Relaxed structures from a DFT study of CH3CHC adsorbed on Mo(321)

They can include metastable forms and reference structures, such as a clean host or a free molecule. Learned potentials proposed many of the starting structures, and made any amorphous part.

A slab (C3H4Mo66), relaxed in rev-vdW-DF2 with the first 30 atoms held:
73
Lattice="9.9571 0 0 -1.9914 11.1768 0 0 0 25" pbc="T T F"
Mo 0 0 6
Mo 7.966 1.863 6
Mo 5.974 3.726 6
Mo 3.983 5.588 6
Mo 1.991 7.451 6
Mo 0 9.314 6
Mo 2.987 0.532 6.841
Mo 0.996 2.395 6.841
Mo 8.961 4.258 6.841
Mo 6.97 6.121 6.841
Mo 4.978 7.983 6.841
Mo 2.987 9.846 6.841
Mo 5.974 1.065 7.683
Mo 3.983 2.927 7.683
Mo 1.991 4.79 7.683
Mo 0 6.653 7.683
Mo 7.966 8.516 7.683
Mo 5.974 10.379 7.683
Mo 8.961 1.597 8.525
Mo 6.97 3.46 8.525
Mo 4.978 5.322 8.525
Mo 2.987 7.185 8.525
Mo 0.996 9.048 8.525
Mo -0.996 10.911 8.525
Mo 3.983 0.266 9.366
Mo 1.991 2.129 9.366
Mo 0 3.992 9.366
Mo 7.966 5.854 9.366
Mo 5.974 7.717 9.366
Mo 3.983 9.58 9.366
Mo 6.982 0.793 10.216
Mo 4.997 2.645 10.209
Mo 3.004 4.513 10.226
Mo 1.02 6.383 10.209
Mo -0.977 8.247 10.21
Mo 6.991 10.104 10.21
Mo 0.041 1.319 11.076
Mo 8.005 3.165 11.077
Mo 6.013 5.019 11.078
Mo 4.026 6.891 11.068
Mo 2.035 8.756 11.072
Mo 0.038 10.624 11.069
Mo 3.024 1.838 11.892
Mo 1.046 3.719 11.879
Mo -0.951 5.56 11.919
Mo 7.014 7.437 11.904
Mo 5.019 9.273 11.901
Mo 3.014 11.138 11.896
Mo 8.018 0.461 12.741
Mo 4.008 4.25 12.749
Mo 5.996 2.381 12.798
Mo 2.013 6.117 12.78
Mo 0.04 7.974 12.752
Mo 8.008 9.841 12.769
Mo 0.978 1.092 13.492
Mo 4.967 6.659 13.492
Mo 2.975 8.527 13.498
Mo 0.988 10.414 13.496
Mo 8.909 2.91 13.569
Mo 6.96 4.871 13.563
Mo 1.932 3.453 14.187
Mo -0.001 5.324 14.22
Mo 7.96 7.22 14.23
Mo 5.955 9.015 14.24
Mo 4.021 10.866 14.216
Mo 3.978 1.555 14.26
C 7.094 2.946 14.536
C 6.144 2.05 15.206
H 6.677 1.144 15.649
H 4.037 2.637 15.977
C 5.172 2.637 16.223
H 5.35 3.716 16.349
H 5.237 2.112 17.186

A slab (C3H4Mo66), relaxed in rev-vdW-DF2 with the first 30 atoms held:
73
Lattice="9.9571 0 0 -1.9914 11.1768 0 0 0 25" pbc="T T F"
Mo 0 0 6
Mo 7.966 1.863 6
Mo 5.974 3.726 6
Mo 3.983 5.588 6
Mo 1.991 7.451 6
Mo 0 9.314 6
Mo 2.987 0.532 6.841
Mo 0.996 2.395 6.841
Mo 8.961 4.258 6.841
Mo 6.97 6.121 6.841
Mo 4.978 7.983 6.841
Mo 2.987 9.846 6.841
Mo 5.974 1.065 7.683
Mo 3.983 2.927 7.683
Mo 1.991 4.79 7.683
Mo 0 6.653 7.683
Mo 7.966 8.516 7.683
Mo 5.974 10.379 7.683
Mo 8.961 1.597 8.525
Mo 6.97 3.46 8.525
Mo 4.978 5.322 8.525
Mo 2.987 7.185 8.525
Mo 0.996 9.048 8.525
Mo -0.996 10.911 8.525
Mo 3.983 0.266 9.366
Mo 1.991 2.129 9.366
Mo 0 3.992 9.366
Mo 7.966 5.854 9.366
Mo 5.974 7.717 9.366
Mo 3.983 9.58 9.366
Mo 6.992 0.786 10.222
Mo 5.003 2.654 10.222
Mo 3.007 4.516 10.211
Mo 0.998 6.386 10.173
Mo -0.982 8.239 10.22
Mo 6.988 10.111 10.218
Mo 0.038 1.304 11.078
Mo 8.011 3.167 11.076
Mo 6.016 5.043 11.082
Mo 4.025 6.887 11.064
Mo 2.024 8.762 11.062
Mo 0.035 10.62 11.068
Mo 3.023 1.832 11.91
Mo 1.032 3.712 11.902
Mo -0.97 5.58 11.899
Mo 7.023 7.443 11.893
Mo 5.015 9.268 11.92
Mo 3.023 11.151 11.913
Mo 1.97 6.125 12.663
Mo 7.982 0.509 12.771
Mo 6.009 2.383 12.786
Mo 4.046 4.228 12.795
Mo 0.024 7.972 12.774
Mo 7.985 9.845 12.781
Mo 0.96 1.061 13.486
Mo 8.986 2.952 13.499
Mo 6.984 4.822 13.489
Mo 2.941 8.568 13.506
Mo 0.963 10.39 13.489
Mo 4.884 6.62 13.573
Mo 3.941 1.564 14.223
Mo 2.026 3.578 14.244
Mo 7.933 7.147 14.226
Mo 5.936 8.995 14.227
Mo 3.958 10.874 14.227
Mo -0.043 5.336 14.305
C 3.156 5.641 14.405
C 2.29 5.357 15.559
H 1.507 6.163 15.703
H 3.647 4.197 16.799
C 2.876 4.974 16.913
H 3.36 5.846 17.389
H 2.098 4.597 17.594

A slab (C3H4Mo66), relaxed in rev-vdW-DF2 with the first 30 atoms held:
73
Lattice="9.9571 0 0 -1.9914 11.1768 0 0 0 25" pbc="T T F"
Mo 0 0 6
Mo 7.966 1.863 6
Mo 5.974 3.726 6
Mo 3.983 5.588 6
Mo 1.991 7.451 6
Mo 0 9.314 6
Mo 2.987 0.532 6.841
Mo 0.996 2.395 6.841
Mo 8.961 4.258 6.841
Mo 6.97 6.121 6.841
Mo 4.978 7.983 6.841
Mo 2.987 9.846 6.841
Mo 5.974 1.065 7.683
Mo 3.983 2.927 7.683
Mo 1.991 4.79 7.683
Mo 0 6.653 7.683
Mo 7.966 8.516 7.683
Mo 5.974 10.379 7.683
Mo 8.961 1.597 8.525
Mo 6.97 3.46 8.525
Mo 4.978 5.322 8.525
Mo 2.987 7.185 8.525
Mo 0.996 9.048 8.525
Mo -0.996 10.911 8.525
Mo 3.983 0.266 9.366
Mo 1.991 2.129 9.366
Mo 0 3.992 9.366
Mo 7.966 5.854 9.366
Mo 5.974 7.717 9.366
Mo 3.983 9.58 9.366
Mo 6.989 0.786 10.219
Mo 5 2.65 10.214
Mo 3.003 4.52 10.216
Mo 1.004 6.383 10.18
Mo -0.978 8.236 10.222
Mo 6.988 10.107 10.216
Mo 0.039 1.302 11.073
Mo 8.008 3.163 11.067
Mo 6.024 5.039 11.07
Mo 4.023 6.886 11.073
Mo 2.027 8.758 11.068
Mo 0.034 10.621 11.067
Mo 3.011 1.842 11.923
Mo 1.034 3.715 11.891
Mo -0.959 5.574 11.904
Mo 7.016 7.443 11.893
Mo 5.013 9.276 11.916
Mo 3.017 11.157 11.909
Mo 1.981 6.114 12.732
Mo 7.981 0.507 12.767
Mo 6.011 2.379 12.783
Mo 4.069 4.218 12.767
Mo 0.023 7.975 12.774
Mo 7.986 9.845 12.779
Mo 0.95 1.066 13.486
Mo 8.985 2.933 13.485
Mo 6.98 4.809 13.476
Mo 4.912 6.616 13.545
Mo 2.943 8.591 13.507
Mo 0.96 10.387 13.487
Mo 3.936 1.564 14.223
Mo 7.912 7.157 14.218
Mo 5.943 9 14.227
Mo 3.956 10.877 14.23
Mo 2.034 3.585 14.282
Mo -0.083 5.316 14.274
C 3.227 5.515 14.394
C 2.797 5.161 15.725
H 1.032 6.487 15.839
H 3.556 4.692 16.374
C 1.833 6.04 16.488
H 2.339 6.942 16.888
H 1.358 5.513 17.328

A slab (C3H4Mo66), relaxed in rev-vdW-DF2 with the first 30 atoms held:
73
Lattice="9.9571 0 0 -1.9914 11.1768 0 0 0 25" pbc="T T F"
Mo 0 0 6
Mo 7.966 1.863 6
Mo 5.974 3.726 6
Mo 3.983 5.588 6
Mo 1.991 7.451 6
Mo 0 9.314 6
Mo 2.987 0.532 6.841
Mo 0.996 2.395 6.841
Mo 8.961 4.258 6.841
Mo 6.97 6.121 6.841
Mo 4.978 7.983 6.841
Mo 2.987 9.846 6.841
Mo 5.974 1.065 7.683
Mo 3.983 2.927 7.683
Mo 1.991 4.79 7.683
Mo 0 6.653 7.683
Mo 7.966 8.516 7.683
Mo 5.974 10.379 7.683
Mo 8.961 1.597 8.525
Mo 6.97 3.46 8.525
Mo 4.978 5.322 8.525
Mo 2.987 7.185 8.525
Mo 0.996 9.048 8.525
Mo -0.996 10.911 8.525
Mo 3.983 0.266 9.366
Mo 1.991 2.129 9.366
Mo 0 3.992 9.366
Mo 7.966 5.854 9.366
Mo 5.974 7.717 9.366
Mo 3.983 9.58 9.366
Mo 6.988 0.784 10.222
Mo 4.997 2.656 10.216
Mo 3.006 4.511 10.219
Mo 1.017 6.376 10.213
Mo -0.98 8.245 10.216
Mo 6.978 10.109 10.18
Mo 0.036 1.307 11.068
Mo 8 3.169 11.067
Mo 6.013 5.028 11.073
Mo 4.025 6.888 11.067
Mo 2.041 8.764 11.069
Mo 0.04 10.611 11.073
Mo 3.022 1.825 11.916
Mo 1.025 3.706 11.909
Mo -0.972 5.567 11.924
Mo 7.008 7.44 11.89
Mo 5.015 9.3 11.904
Mo 3.033 11.168 11.892
Mo 7.955 9.839 12.733
Mo 7.989 0.523 12.774
Mo 5.995 2.393 12.779
Mo 3.998 4.232 12.767
Mo 2.028 6.105 12.783
Mo 0.086 7.943 12.765
Mo 0.951 1.14 13.506
Mo 8.926 2.936 13.487
Mo 6.924 4.791 13.486
Mo 5.003 6.659 13.485
Mo 2.997 8.535 13.475
Mo 0.929 10.342 13.545
Mo 3.952 1.549 14.227
Mo 1.965 3.427 14.23
Mo -0.046 5.289 14.223
Mo 3.929 10.883 14.218
Mo 8.009 7.31 14.282
Mo 5.889 9.04 14.273
C -0.755 9.238 14.393
C -1.174 8.881 15.727
H 7.015 10.197 15.843
H -0.408 8.416 16.37
C 7.815 9.752 16.494
H -1.643 10.653 16.902
H 7.339 9.218 17.328

A slab (C3H4Mo66), relaxed in rev-vdW-DF2 with the first 30 atoms held:
73
Lattice="9.9571 0 0 -1.9914 11.1768 0 0 0 25" pbc="T T F"
Mo 0 0 6
Mo 7.966 1.863 6
Mo 5.974 3.726 6
Mo 3.983 5.588 6
Mo 1.991 7.451 6
Mo 0 9.314 6
Mo 2.987 0.532 6.841
Mo 0.996 2.395 6.841
Mo 8.961 4.258 6.841
Mo 6.97 6.121 6.841
Mo 4.978 7.983 6.841
Mo 2.987 9.846 6.841
Mo 5.974 1.065 7.683
Mo 3.983 2.927 7.683
Mo 1.991 4.79 7.683
Mo 0 6.653 7.683
Mo 7.966 8.516 7.683
Mo 5.974 10.379 7.683
Mo 8.961 1.597 8.525
Mo 6.97 3.46 8.525
Mo 4.978 5.322 8.525
Mo 2.987 7.185 8.525
Mo 0.996 9.048 8.525
Mo -0.996 10.911 8.525
Mo 3.983 0.266 9.366
Mo 1.991 2.129 9.366
Mo 0 3.992 9.366
Mo 7.966 5.854 9.366
Mo 5.974 7.717 9.366
Mo 3.983 9.58 9.366
Mo 6.979 0.795 10.22
Mo 4.991 2.652 10.191
Mo 3.009 4.513 10.221
Mo 1.017 6.382 10.215
Mo -0.978 8.236 10.216
Mo 6.989 10.095 10.208
Mo 0.051 1.313 11.059
Mo 8.001 3.16 11.083
Mo 6.011 5.026 11.078
Mo 4.018 6.895 11.069
Mo 2.03 8.754 11.07
Mo 0.041 10.613 11.063
Mo 3.018 1.856 11.897
Mo 1.043 3.727 11.889
Mo -0.962 5.556 11.913
Mo 7 7.429 11.91
Mo 4.996 9.296 11.929
Mo 3.022 11.164 11.903
Mo 8.063 0.474 12.718
Mo 5.976 2.381 12.804
Mo 4.011 4.246 12.781
Mo 2.015 6.126 12.78
Mo 0.023 7.966 12.767
Mo 8.007 9.828 12.774
Mo 0.998 1.086 13.454
Mo 8.901 2.893 13.532
Mo 6.931 4.868 13.515
Mo 4.944 6.664 13.491
Mo 2.943 8.529 13.491
Mo 1.014 10.369 13.482
Mo 3.839 1.602 14.216
Mo 1.925 3.452 14.225
Mo -0.033 5.282 14.223
Mo 7.939 7.162 14.23
Mo 5.931 9.023 14.234
Mo 4.073 10.976 14.339
C 7.269 1.737 14.406
C 7.218 1.128 15.704
H 5.126 0.491 16.135
H 8.143 0.804 16.191
C 5.979 1.183 16.541
H 5.509 2.184 16.553
H 6.13 0.815 17.564
